Relaxed structures: Hf4MoC3N2

One point defect at a time was put into Hf4MoC3N2: C vacancy (next to 6 Hf); C vacancy (next to 3 Hf and 3 Mo); Hf vacancy (site 1 of 2). The perfect cell has 30 atoms. Its lattice was held, and the atoms relaxed.

Hf4MoC3N2 (R-3m), relaxed in r2SCAN:
{"group": "R-3m", "cell": {"a": 3.22, "c": 39.081}, "sites": [["C", "3b", 0, 0, 0.5], ["C", "6c", 0, 0, 0.3016], ["Hf", "6c", 0, 0, 0.1997], ["Hf", "6c", 0, 0, 0.3965], ["Mo", "3a", 0, 0, 0], ["N", "6c", 0, 0, 0.0982]]}

Hf4MoC3N2 (R-3m), relaxed in PBEsol:
{"group": "R-3m", "cell": {"a": 3.199, "c": 38.836}, "sites": [["C", "3b", 0, 0, 0.5], ["C", "6c", 0, 0, 0.3019], ["Hf", "6c", 0, 0, 0.1999], ["Hf", "6c", 0, 0, 0.3968], ["Mo", "3a", 0, 0, 0], ["N", "6c", 0, 0, 0.0982]]}

A neutral C vacancy (next to 6 Hf) in Hf4MoC3N2 (R-3m), 30-atom cell, relaxed in r2SCAN:
{"group": "C2/m", "cell": {"a": 5.577, "b": 9.659, "c": 13.159, "beta": 98.12}, "sites": [["C", "4h", 0, 0.1667, 0.5], ["C", "4i", 0.1967, 0.5, 0.0951], ["C", "8j", 0.1992, 0.166, 0.095], ["Hf", "4i", 0.1025, 0.5, 0.8078], ["Hf", "4i", 0.1851, 0, 0.6017], ["Hf", "8j", 0.1034, 0.1667, 0.8107], ["Hf", "8j", 0.2082, 0.3256, 0.6017], ["Mo", "2a", 0, 0, 0], ["Mo", "4g", 0, 0.3337, 0], ["N", "4i", 0.0969, 0, 0.2955], ["N", "8j", 0.0994, 0.3325, 0.2955]]}

A neutral C vacancy (next to 6 Hf) in Hf4MoC3N2 (R-3m), 30-atom cell, relaxed in PBEsol:
{"group": "C2/m", "cell": {"a": 5.54, "b": 9.596, "c": 13.077, "beta": 98.12}, "sites": [["C", "4h", 0, 0.1667, 0.5], ["C", "4i", 0.1963, 0.5, 0.0939], ["C", "8j", 0.1987, 0.166, 0.0937], ["Hf", "4i", 0.1022, 0.5, 0.8065], ["Hf", "4i", 0.1863, 0, 0.6024], ["Hf", "8j", 0.1031, 0.1667, 0.8097], ["Hf", "8j", 0.208, 0.3261, 0.6024], ["Mo", "2a", 0, 0, 0], ["Mo", "4g", 0, 0.334, 0], ["N", "4i", 0.0965, 0, 0.2956], ["N", "8j", 0.0996, 0.3323, 0.2956]]}

A neutral C vacancy (next to 3 Hf and 3 Mo) in Hf4MoC3N2 (R-3m), 30-atom cell, relaxed in r2SCAN:
29
Lattice="0 -5.5766 0 -4.8294 2.7883 0 1.6098 -0.9294 -13.0271" pbc="T T T"
Mo 0.043 -3.692 -12.988
Mo -1.611 -0.98 -12.988
Mo 1.567 -0.904 -12.989
C -1.61 -2.813 -11.833
C -3.198 0.012 -11.833
C -0.022 0.013 -11.833
Hf -3.22 -1.859 -10.557
Hf 0 -1.858 -10.557
Hf -1.611 0.93 -10.576
N -0.007 -3.722 -9.179
N -1.61 -0.921 -9.179
N -3.212 1.854 -9.177
Hf -1.609 -2.79 -7.806
Hf -3.218 0 -7.806
Hf -0.003 0.002 -7.806
C -3.22 -1.87 -6.515
C 0.01 -1.853 -6.515
C -1.619 0.935 -6.511
Hf -0.001 -3.718 -5.206
Hf -1.61 -0.928 -5.206
Hf -3.218 1.858 -5.182
N -1.604 -2.785 -3.827
N -3.219 -0.006 -3.827
N -0.006 0.003 -3.827
Hf -0.049 -1.887 -2.503
Hf -3.22 -1.802 -2.503
Hf -1.56 0.901 -2.502
C 0 -3.718 -1.244
C -1.61 -0.929 -1.244

A neutral C vacancy (next to 3 Hf and 3 Mo) in Hf4MoC3N2 (R-3m), 30-atom cell, relaxed in PBEsol:
29
Lattice="0 -5.5404 0 -4.7981 2.7702 0 1.5994 -0.9234 -12.9455" pbc="T T T"
Mo 0.062 -3.657 -12.901
Mo -1.6 -0.995 -12.901
Mo 1.537 -0.887 -12.902
C -1.599 -2.799 -11.771
C -3.174 0.014 -11.771
C -0.025 0.015 -11.772
Hf -3.199 -1.847 -10.474
Hf 0 -1.846 -10.474
Hf -1.6 0.924 -10.503
N -0.008 -3.698 -9.121
N -1.599 -0.914 -9.121
N -3.189 1.841 -9.121
Hf -1.598 -2.773 -7.763
Hf -3.196 0 -7.763
Hf -0.003 0.002 -7.762
C -3.199 -1.858 -6.474
C 0.01 -1.841 -6.474
C -1.609 0.929 -6.47
Hf -0.001 -3.694 -5.17
Hf -1.599 -0.922 -5.17
Hf -3.197 1.846 -5.146
N -1.596 -2.769 -3.8
N -3.199 -0.003 -3.8
N -0.003 0.002 -3.8
Hf -0.053 -1.877 -2.503
Hf -3.199 -1.785 -2.503
Hf -1.546 0.893 -2.502
C 0 -3.693 -1.224
C -1.6 -0.923 -1.224

A neutral Hf vacancy (site 1 of 2) in Hf4MoC3N2 (R-3m), 30-atom cell, relaxed in r2SCAN:
29
Lattice="0 -5.5766 0 -4.8294 2.7883 0 1.6098 -0.9294 -13.0271" pbc="T T T"
Mo 0.009 -3.716 -13.023
Mo -1.607 -0.938 -13.023
C -1.613 -2.791 -11.796
C -3.218 0.004 -11.796
C 0.001 -0.001 -11.794
Hf -0.008 -1.864 -10.552
Hf -3.219 -1.85 -10.552
Hf -1.603 0.925 -10.555
N 0 -3.717 -9.198
N -1.61 -0.93 -9.198
N -3.22 1.859 -9.166
Hf -1.643 -2.808 -7.763
Hf -3.219 0.039 -7.763
Hf 0.033 -0.019 -7.764
C -0.082 -1.906 -6.57
C -3.22 -1.764 -6.57
C -1.528 0.882 -6.57
Hf 0.001 -3.719 -5.189
Hf -1.609 -0.93 -5.189
N -1.498 -2.724 -3.788
N -3.219 -0.129 -3.788
N -0.112 0.065 -3.789
Hf -3.219 -1.892 -2.536
Hf 0.029 -1.843 -2.536
Hf -1.639 0.946 -2.538
C 0 -3.72 -1.237
C -1.608 -0.928 -1.237
C -3.221 1.86 -1.225
Mo -0.013 0.007 0

A neutral Hf vacancy (site 1 of 2) in Hf4MoC3N2 (R-3m), 30-atom cell, relaxed in PBEsol:
29
Lattice="0 -5.5404 0 -4.7981 2.7702 0 1.5994 -0.9234 -12.9455" pbc="T T T"
Mo 0.008 -3.688 -12.939
Mo -1.6 -0.933 -12.939
C -1.603 -2.773 -11.738
C -3.198 0.004 -11.738
C 0.001 -0.001 -11.737
Hf -0.006 -1.85 -10.473
Hf -3.199 -1.84 -10.473
Hf -1.594 0.92 -10.477
N 0.001 -3.693 -9.137
N -1.599 -0.924 -9.137
N -3.2 1.847 -9.111
Hf -1.63 -2.788 -7.726
Hf -3.199 0.035 -7.726
Hf 0.03 -0.018 -7.726
C -0.068 -1.886 -6.517
C -3.199 -1.768 -6.517
C -1.531 0.884 -6.517
Hf 0.001 -3.694 -5.163
Hf -1.599 -0.924 -5.163
N -1.506 -2.716 -3.76
N -3.199 -0.108 -3.76
N -0.094 0.054 -3.762
Hf -3.198 -1.884 -2.533
Hf 0.033 -1.829 -2.533
Hf -1.631 0.941 -2.533
C 0 -3.696 -1.217
C -1.597 -0.923 -1.217
C -3.201 1.848 -1.2
Mo -0.009 0.005 0
